Relaxed structures from a DFT study of Ruddlesden-Popper Sr2HfO4; (001) film at 0% biaxial strain

They can include metastable forms, forms that only their symmetry keeps from distorting, and reference structures, such as a clean host or a free molecule. Many lattices were held, and may come from another functional. Learned potentials proposed many of the starting structures, and made any amorphous part.

A crystal, started in the Ruddlesden–Popper n = 1 structure (Sr2HfO4), relaxed in PBEsol while clamped as a (001) film:
{"group": "P4_2/ncm", "origin": 2, "cell": {"a": 5.814, "c": 12.45}, "sites": [["Hf", "4d", 0, 0, 0], ["O", "4a", 0.25, 0.75, 0], ["O", "4e", 0.25, 0.25, 0.0288], ["O", "8i", 0.0486, 0.0486, 0.8357], ["Sr", "8i", 0.0157, 0.0157, 0.3518]]}

A crystal, started in the Ruddlesden–Popper n = 1 structure (Sr2HfO4), relaxed in r2SCAN+rVV10 while clamped as a (001) film:
{"group": "P4_2/ncm", "origin": 2, "cell": {"a": 5.802, "c": 12.545}, "sites": [["Hf", "4d", 0, 0, 0], ["O", "4a", 0.25, 0.75, 0], ["O", "4e", 0.25, 0.25, 0.0262], ["O", "8i", 0.0439, 0.0439, 0.8362], ["Sr", "8i", 0.0133, 0.0133, 0.3518]]}

A crystal, started in the Ruddlesden–Popper n = 1 structure (Sr2HfO4), relaxed in LDA while clamped as a (001) film:
{"group": "P4_2/ncm", "origin": 2, "cell": {"a": 5.766, "c": 12.314}, "sites": [["Hf", "4d", 0, 0, 0], ["O", "4a", 0.25, 0.75, 0], ["O", "4e", 0.25, 0.25, 0.0297], ["O", "8i", 0.0501, 0.0501, 0.8352], ["Sr", "8i", 0.0156, 0.0156, 0.352]]}
